Relaxed structures: amorphous Ta53Al38Ti9 oxide

A learned potential made each cell by melting and quenching, and DFT then relaxed it at 0 K.

A cell of the glass, with its volume free (Al13O68Ta17Ti3), relaxed in r2SCAN+rVV10:
101
Lattice="10.8791 0 0 0 10.8791 0 0 0 10.8791" pbc="T T T"
O 6.874 4.744 0.182
O 8.915 2.365 0.288
O 9.961 5.343 0.542
O 2.81 9.865 0.54
Ta 2.334 6.115 0.673
O 8.577 10.171 0.881
O 1.664 1.725 1.031
Ta 3.061 2.931 1.033
O 4.616 4.522 1.031
Ti 7.524 1.057 1.051
Al 10.132 9.37 1.053
O 6.19 7.562 1.22
O 6.264 2.276 1.322
O 1.637 4.57 1.66
O 9.286 7.909 1.725
O 6.342 10.497 1.766
Al 10.221 6.401 1.94
Ta 7.322 8.962 1.935
Ta 2.195 10.859 1.949
O 1.05 7.061 1.988
O 0.409 10.29 1.977
O 8.149 4.135 2.084
O 3.869 1.238 2.206
Ta 6.211 4.015 2.162
O 3.532 6.882 2.287
Al 5.291 7.041 2.702
O 8.562 1.507 2.753
Al 9.307 3.122 2.99
O 3.04 3.375 3.044
O 2.811 9.442 3.127
O 10.334 5.106 3.226
O 5.849 5.502 3.246
O 0.107 2.662 3.343
Ti 1.329 4.204 3.491
Ta 2.225 7.735 3.604
O 6.331 8.184 3.623
O 8.225 9.663 3.639
O 5.859 2.857 3.743
Al 8.71 0.405 4.087
O 2.156 1.02 4.132
Ta 3.947 1.794 4.106
O 8.513 6.675 4.227
O 0.639 8.434 4.415
O 1.706 5.752 4.506
O 8.573 3.645 4.611
O 10.38 0.331 4.656
Al 9.34 5.25 4.717
Al 0.693 1.757 4.859
O 3.538 7.634 4.955
Ta 7.836 8.206 5.037
Al 7.055 2.871 5.093
O 4.897 0.592 5.169
O 7.57 1.134 5.262
O 3.738 3.152 5.418
O 1.059 3.5 5.371
O 9.408 8.962 5.797
Ta 0.307 9.752 5.793
Al 6.293 0.206 6.129
O 10.163 5.36 6.232
O 6.657 9.367 6.196
O 2.215 9.49 6.212
O 6.21 3.7 6.373
O 0.742 0.987 6.547
Ta 1.467 5.094 6.485
O 7.5 7.024 6.627
O 3.322 5.775 6.744
Ta 3.039 7.87 6.839
O 1.221 7.108 7.001
Ta 4.449 3.805 7.068
O 2.416 3.704 7.572
O 4.765 8.105 7.601
O 6.529 0.76 7.747
O 0.097 9.6 7.722
O 4.439 2.181 7.912
Al 9.734 5.475 7.949
Ta 6.632 8.086 7.907
O 0.541 5.021 8.282
Ta 0.328 0.868 8.406
O 9.727 7.105 8.544
O 9.386 0.656 8.688
O 2.423 8.48 8.73
Al 7.766 0.17 8.837
O 4.935 4.722 8.79
O 7.624 9.323 8.826
O 8.749 4.417 8.921
Ta 0.411 8.034 8.933
Al 1.537 3.828 9.078
O 0.43 2.535 9.205
O 4.538 10.409 9.242
O 1.795 0.197 9.267
Ti 5.144 1.171 9.305
O 6.556 6.858 9.357
Al 2.957 9.872 9.685
O 6.87 0.897 10.165
Ta 5.375 5.708 10.245
O 1.195 6.736 10.256
O 2.516 4.307 10.425
O 10.804 9.084 10.357
O 4.118 2.079 10.565
O 3.855 6.767 10.551
Ta 8.695 4.151 10.779

A cell of the glass, with its volume free (Al12O69Ta18Ti3), relaxed in r2SCAN+rVV10:
102
Lattice="10.9951 0 0 0 10.9951 0 0 0 10.9951" pbc="T T T"
Al 10.495 0.894 0.448
O 1.164 1.512 0.487
O 6.465 2.818 0.485
Ta 6.377 9.676 0.622
O 8.367 6.416 0.79
O 3.526 7.114 0.929
O 2.208 9.735 1.02
Al 2.529 0.572 1.064
O 3.937 4.482 1.311
O 8.085 10.03 1.393
O 0.849 4.01 1.487
O 5.568 0.272 1.663
O 10.618 8.345 1.774
Ta 1.472 7.951 1.997
O 10.212 0.431 2.118
Al 6.874 2.987 2.143
O 5.918 8.392 2.203
Al 4.543 7.331 2.391
Ti 9.5 9.604 2.368
O 3.162 1.021 2.638
O 7.421 4.561 2.561
Ta 8.246 6.211 2.644
O 1.337 6.241 2.68
O 7.912 1.806 2.892
O 5.301 2.719 2.948
Ti 4.039 4.068 3.018
O 3.179 8.097 3.132
Ta 0.483 4.542 3.246
O 8.424 8.248 3.231
O 9.868 5.603 3.296
O 4.772 5.811 3.257
Ta 4.825 0.711 3.471
O 10.519 2.888 3.629
O 2.282 3.656 3.714
Ta 9.45 1.358 3.772
O 1.135 8.93 3.757
O 6.336 10.447 4.039
O 6.957 6.608 4.081
O 9.798 10.339 4.21
Ta 6.778 8.667 4.302
O 3.792 10.35 4.454
O 5.03 7.887 4.884
Ta 2.884 8.83 4.939
O 4.226 4.356 5.061
Al 0.006 9.377 5.065
O 4.926 1.627 5.183
O 0.746 4.959 5.229
Ta 5.457 5.853 5.261
O 8.899 1.376 5.521
Ta 2.334 3.732 5.727
O 2.002 7.084 5.689
O 10.385 7.917 5.776
O 7.693 8.596 5.924
O 1.456 9.909 5.943
O 1.152 2.387 6.129
O 6.948 5.112 6.076
Al 0.293 6.426 6.276
O 9.539 6 6.869
O 4.554 6.23 6.897
O 3.434 8.707 6.886
O 6.594 0.332 7.132
Al 8.071 1.28 7.066
Ta 5.063 1.417 7.09
O 3.55 2.925 7.133
O 7.234 2.829 7.176
O 9.913 3.471 7.22
O 2.249 4.956 7.282
Ta 8.871 7.839 7.284
O 3.691 0.265 7.419
Ta 8.317 4.38 7.367
Ta 2.918 6.988 7.485
Al 2.142 10.461 7.518
Al 0.02 2.075 7.57
O 9.606 9.457 7.787
O 0.734 0.422 7.961
O 0.904 6.963 8.016
O 7.271 7.168 8.113
O 9.427 1.188 8.159
Al 2.658 3.63 8.465
Al 10.259 10.745 8.74
O 5.277 2.208 8.892
O 1.111 2.857 8.88
O 2.177 9.486 8.999
O 8.06 4.798 9.16
O 9.453 7.254 9.321
O 3.401 7.006 9.376
Al 0.139 6.8 9.658
Ta 7.601 6.571 9.947
O 3.065 4.33 9.955
O 0.066 5.117 10.129
O 6.602 0.049 10.25
O 5.808 5.824 10.45
Ta 2.907 8.658 10.445
O 10.276 10.557 10.427
O 7.031 8.304 10.518
Ta 5.488 1.51 10.598
Ta 0.497 3.412 10.701
Ti 4.072 5.584 10.801
O 4.592 9.318 10.778
O 3.702 1.1 10.889
O 9.902 2.519 10.908
O 1.208 7.565 10.924

A cell of the glass, with its volume free (Al13O68Ta17Ti3), relaxed in r2SCAN+rVV10:
101
Lattice="10.8432 0 0 0 10.8432 0 0 0 10.8432" pbc="T T T"
Ta 3.55 1.907 0.092
Ti 6.445 2.502 0.069
Al 8.599 7.754 0.06
Ta 1.259 7.098 0.169
O 1.452 2.32 0.312
O 3.135 7.534 0.396
O 8.138 3.147 0.498
Ta 6.15 10.159 0.545
O 1.502 5.314 0.77
O 5.109 0.987 0.859
O 6.234 7.928 0.986
O 5.536 3.466 1.205
O 4.387 9.419 1.595
Al 9.341 3.64 1.65
Ta 4.526 7.377 1.717
O 0.564 7.565 1.828
O 3.271 2.612 1.936
O 4.466 5.579 1.877
O 8.724 7.669 1.924
O 2.279 0.191 2.067
O 10.216 2.158 2.055
Ta 1.313 1.897 2.233
O 7.079 10.125 2.232
O 9.724 5.162 2.444
Al 7.218 8.427 2.444
Al 4.389 3.929 2.562
Ta 3.313 9.906 3.135
Ta 10.086 6.846 3.219
O 8.308 2.978 3.284
O 1.396 3.409 3.256
O 3.315 7.765 3.325
O 6.067 7.724 3.528
O 4.684 0.087 3.641
O 0.369 0.733 3.654
Al 9.624 1.68 3.786
O 5.137 2.991 3.965
O 0.891 6 3.967
O 3.503 4.898 4.102
O 10.426 8.674 4.07
O 6.528 5.331 4.252
Al 2.631 6.432 4.351
Al 0.661 4.287 4.547
Ta 7.093 3.558 4.631
O 2.078 9.884 4.635
Al 5.121 1.27 4.842
O 8.916 6.56 4.796
O 10.387 2.863 4.9
O 9.17 0.317 5.004
Ta 0.207 10.122 5.012
O 6.905 1.651 5.144
Ta 6.751 7.017 5.25
O 3.445 1.729 5.298
Al 3.645 3.539 5.255
O 7.43 8.855 5.537
O 1.896 3.895 5.89
O 8.146 4.168 5.963
O 2.189 6.681 6.081
O 5.116 6.895 6.105
Ta 7.345 10.699 6.06
O 5.497 10.824 6.08
O 10.669 4.813 6.168
O 0.966 1.021 6.455
O 5.02 3.588 6.471
Al 9.123 5.643 6.583
Al 2.739 0.97 6.712
O 0.407 9.315 6.736
Ta 0.102 2.689 6.753
O 7.573 6.474 7.07
Ta 1.326 5.535 7.299
O 10.489 6.826 7.402
O 9.363 2.361 7.536
O 3.156 10.342 7.513
Al 4.387 6.448 7.632
O 3.209 5.092 7.744
O 7.651 0.059 7.828
O 3.102 2.282 7.816
Ta 4.375 3.554 8.271
O 0.778 3.683 8.333
O 9.079 4.837 8.337
O 3.75 7.797 8.429
Ta 0.009 8.45 8.387
O 5.451 5.364 8.578
Ti 7.34 5.48 8.743
O 9.578 9.619 8.728
Ta 3.394 9.495 9.112
O 7.171 3.511 9.224
O 1.33 5.995 9.234
Ta 9.097 3.127 9.463
Al 8.41 10.763 9.463
O 5.041 2.269 9.574
O 1.535 8.769 9.564
O 9.478 1.334 9.763
O 5.135 9.64 9.812
O 3.161 3.707 10.033
O 7.722 6.443 10.139
O 2.943 0.334 10.159
Ti 1.313 4.118 10.256
O 10.262 7.546 10.251
O 7.13 0.744 10.475
O 7.911 9.349 10.555
O 10.299 3.955 10.764

A cell of the glass, with its volume free (Al12O69Ta18Ti3), relaxed in r2SCAN+rVV10:
102
Lattice="10.8295 0 0 0 10.8295 0 0 0 10.8295" pbc="T T T"
O 10.643 4.901 0.129
Ta 5.287 7.817 0.059
O 8.248 3.701 0.21
O 0.706 9.982 0.258
Al 0.759 0.964 0.543
Al 9.854 6.4 0.534
O 8.848 9.815 0.642
Al 3.472 1.596 0.67
O 4.162 10.71 0.763
O 0.41 2.769 0.86
Al 1.443 4.367 0.895
Ta 6.8 4.908 0.894
O 6.816 0.581 1.165
O 2.857 3.301 1.15
O 3.708 8.196 1.158
O 0.136 7.447 1.402
O 6.406 8.586 1.41
O 5.464 6.18 1.512
O 8.394 6.152 1.611
Ta 10.55 9.394 1.685
O 2.16 0.818 1.843
Al 7.507 9.802 1.944
O 4.727 2.093 1.976
Ti 3.216 9.722 1.976
O 6.674 3.713 2.299
O 10.632 0.38 2.389
O 1.465 5.276 2.458
Ta 6.451 1.781 2.712
Al 3.694 3.408 2.677
O 8.814 8.779 2.779
O 1.448 8.959 2.795
Al 4.887 6.295 3.235
Ta 1.33 6.965 3.161
Ti 1.092 1.468 3.347
O 4.403 4.687 3.49
Ta 8.461 6.986 3.519
O 4.19 9.928 3.489
O 6.827 10.651 3.505
O 8.207 2.208 3.55
O 10.313 6.81 3.725
O 0.03 2.915 3.84
O 3.328 7.103 3.756
O 2.773 2.483 3.921
O 6.493 6.887 3.933
O 8.517 5.052 4.176
O 5.415 1.747 4.344
Ta 9.207 3.387 4.551
O 1.181 0.367 4.702
Ta 5.384 10.601 4.858
O 1.356 6.807 5.162
O 8.355 7.965 5.249
Al 3.175 7.034 5.612
O 3.602 0.37 5.68
Ta 3.632 2.363 5.701
O 5.783 9.051 5.794
O 4.889 6.606 5.886
Ti 6.654 7.476 5.93
O 4.799 3.748 5.997
O 0.174 9.247 6.186
Ta 1.855 10.165 6.174
O 8.644 2.693 6.261
O 10.501 4.463 6.273
O 2.909 8.662 6.259
O 6.08 0.726 6.518
O 1.956 2.77 6.461
O 8.553 10.778 6.519
Al 5.399 5.173 6.747
Ta 0.563 6.048 6.802
O 7.038 5.811 6.928
O 2.619 5.899 6.94
Ta 9.278 9.095 6.986
O 9.847 7.087 7.226
Ta 7.535 1.296 7.527
Al 9.656 3.506 7.552
O 1.594 0.307 7.739
O 3.891 1.909 7.75
O 7.583 8.138 7.659
O 6.468 2.907 8.007
Ta 2.002 2.122 8.38
O 4.758 5.07 8.358
O 8.935 2.256 8.634
O 0.332 3.13 8.619
O 8.993 4.776 8.619
O 0.981 6.085 8.633
Ta 8.129 6.497 8.65
O 9.64 9.707 8.682
Ta 4.936 3.195 9.001
O 2.931 3.709 9.128
Ta 2.902 5.793 9.057
O 7.315 0.387 9.269
O 3.974 7.257 9.471
O 9.268 7.176 9.932
O 5.598 9.343 9.896
O 6.739 6.427 10.021
Al 8.938 10.7 9.95
O 2.105 1.379 10.173
O 4.835 1.653 10.161
Ta 9.844 3.166 10.298
Al 5.736 0.147 10.539
O 9.975 1.184 10.528
O 5.595 4.039 10.6
O 2.378 5.574 10.796

A cell of the glass, with its volume free (Al13O68Ta17Ti3), relaxed in r2SCAN+rVV10:
101
Lattice="11.1124 0 0 0 11.1124 0 0 0 11.1124" pbc="T T T"
O 10.513 0.897 0.139
O 9.509 8.999 0.141
O 4.364 4.468 0.287
O 1.745 7.132 0.284
Ta 5.578 5.907 0.567
O 4.378 7.3 0.639
O 3.54 9.689 0.603
O 5.771 0.361 0.711
Ta 2.512 4.078 0.693
Ta 9.124 4.648 0.701
Ti 3.947 0.336 0.887
Al 5.251 8.828 0.858
O 0.897 10.03 0.851
O 6.835 7.804 1.027
Ta 1.882 8.556 1.415
O 9.003 6.449 1.552
Ta 8.506 8.437 1.609
Al 7.359 0.587 1.706
Al 10.404 1.735 1.697
O 10.52 3.572 1.714
O 1.664 5.118 1.968
O 8.695 1.729 2.098
O 2.736 2.711 2.096
O 7.93 10.101 2.136
O 5.741 5.566 2.35
O 8.177 4.342 2.467
O 0.257 8.01 2.489
O 5.266 9.315 2.617
O 3.506 0.378 2.667
O 0.432 1.085 2.881
Al 0.358 4.463 2.953
O 2.799 8.528 3.018
O 6.576 1.399 3.171
Al 7.822 2.793 3.333
Al 8.637 5.915 3.252
Ta 2.128 1.656 3.587
O 8.926 7.901 3.553
O 10.352 5.61 3.678
Ta 4.028 9.755 3.932
O 0.884 3.269 4.099
Al 5.922 5.269 4.074
O 6.343 3.57 4.226
Ta 10.899 7.516 4.248
O 7.347 6.251 4.428
O 2.264 10.817 4.483
O 9.015 2.695 4.637
O 3.672 2.371 4.653
Ta 5.441 1.804 4.761
O 1.41 6.686 4.789
O 4.523 5.804 4.933
O 5.06 11.043 4.915
O 0.161 9.215 5.017
Ti 10.574 2.314 5.344
Al 7.933 7.779 5.319
O 3.798 8.551 5.416
O 1.393 1.547 5.67
O 8.196 9.545 5.721
Ta 2.935 6.168 5.801
O 9.561 7.072 5.802
Ta 0.975 10.657 5.893
O 10.336 0.419 6.252
O 2.472 4.497 6.333
O 6.075 2.009 6.457
O 10.993 3.406 6.619
Al 1.635 3.049 6.729
O 6.696 7.671 6.667
Al 3.358 8.762 7.113
Ti 8.993 10.251 7.125
O 2.024 9.901 7.177
O 2.897 7.093 7.419
Al 9.769 7.122 7.575
O 9.982 8.888 7.56
O 2.469 2.34 8.083
Al 6.55 2.394 8.075
O 0.058 6.227 8.111
O 4.738 9.039 8.084
O 7.986 1.347 8.434
O 6.868 4.024 8.394
Ta 6.337 8.187 8.399
O 7.424 9.863 8.397
O 8.339 6.744 8.548
O 11.009 2.179 8.906
O 5.554 1.285 9.104
O 9.796 10.842 9.094
Al 7.272 5.478 9.154
O 5.897 6.618 9.479
O 1.319 10.985 9.482
Ta 1.689 1.685 9.62
O 0.503 8.337 9.612
Ta 9.451 1.587 9.722
Ta 0.785 6.327 9.834
Ta 6.65 11.095 9.798
O 2.082 5.006 10.021
Ta 10.986 9.922 10.299
O 5.948 9.385 10.352
O 8.936 3.219 10.582
O 3.268 1.403 10.745
O 10.469 5.555 10.767
O 7.97 0.636 10.963
O 7.38 5.207 10.964
O 1.245 2.888 11.072

A cell of the glass, with its volume free (Al12O69Ta18Ti3), relaxed in r2SCAN+rVV10:
102
Lattice="10.973 0 0 0 10.973 0 0 0 10.973" pbc="T T T"
O 1.43 1.754 0.114
Al 3.599 7.057 0.348
O 8.105 3.919 0.361
O 9.597 1.457 1.22
Ta 8.288 8.412 1.156
O 5.044 10.771 1.17
O 6.447 2.03 1.345
O 6.472 8.624 1.34
O 0.376 10.42 1.436
O 8.206 6.426 1.517
Ta 0.509 1.316 1.628
Ta 4.702 3.19 1.667
O 0.155 5.476 1.655
O 10.184 7.965 1.737
Al 7.703 4.737 1.848
Ta 7.937 0.822 1.924
O 3.585 4.635 1.889
O 4.506 7.153 1.866
O 8.608 10.037 2.123
O 2.882 9.05 2.237
Ta 4.764 9.179 2.249
O 6.022 4.542 2.271
Al 1.398 9.813 2.692
Ta 9.896 6.46 2.789
O 0.283 2.739 2.924
O 4.125 2.134 3.026
Al 4.58 5.767 2.954
O 1.828 0.556 3.104
O 8.968 4.674 3.116
O 8.354 2.248 3.284
O 6.931 0.436 3.631
Al 9.799 3.204 3.695
O 8.562 7.523 3.844
O 3.084 6.136 3.899
O 5.758 8.578 3.872
Al 3.281 0.959 3.996
O 4.315 10.475 3.998
O 0.529 9.302 4.146
O 0.042 6.089 4.309
O 5.705 5.978 4.35
Ti 7.053 7.277 4.777
O 9.169 0.016 5.044
Ta 1.735 5.824 5.022
Ta 7.843 1.425 5.059
O 9.619 2.557 5.323
O 4.409 3.979 5.4
Ta 5.558 9.893 5.477
Ta 10.656 10.002 5.639
O 3.072 1.478 5.659
Al 6.024 4.729 5.675
O 7.634 5.676 5.743
O 6.969 3.082 5.858
O 1.783 4.248 6.037
O 6.483 0.433 6.104
O 6.829 8.548 6.061
O 1.787 7.2 6.247
O 9.661 8.733 6.547
Ta 3.61 2.939 6.702
O 0.06 0.68 6.815
O 10.257 4.467 6.885
O 1.181 9.518 6.922
O 4.371 9.623 6.864
Al 10.142 2.42 7.035
Al 8.707 5.218 7.03
O 5.496 5.302 7.354
O 8.547 1.667 7.512
O 5.134 2.488 7.612
Al 6.928 2.632 7.715
Al 0.918 4.387 7.699
O 8.634 6.679 8.013
Ta 1.634 7.759 8.061
O 2.584 3.634 8.239
O 7.894 4.117 8.23
O 3.494 7.372 8.302
O 8.003 10.067 8.32
O 0.221 2.864 8.444
Ta 9.052 8.415 8.422
Ta 0.904 10.803 8.442
O 1.024 6.005 8.526
O 5.88 8.144 8.638
O 2.184 1.086 8.679
Ta 5.3 6.326 8.877
O 10.899 8.517 8.872
Ta 4.321 9.24 8.91
O 2.289 9.444 9.043
Ti 8.424 0.552 9.206
O 4.873 10.968 9.326
O 10.261 0.256 9.392
O 6.902 1.819 9.352
Al 1.713 2.636 9.543
Ti 8.256 4.935 9.906
O 6.811 5.985 9.975
O 9.886 5.724 10.116
O 4.197 5.768 10.267
O 8.592 8.458 10.301
O 1.508 4.155 10.492
Ta 5.682 0.995 10.721
O 4.214 8.604 10.693
Ta 0.667 5.698 10.83
O 4.373 2.414 10.906
O 1.882 7.121 10.95
O 7.535 0.151 10.957
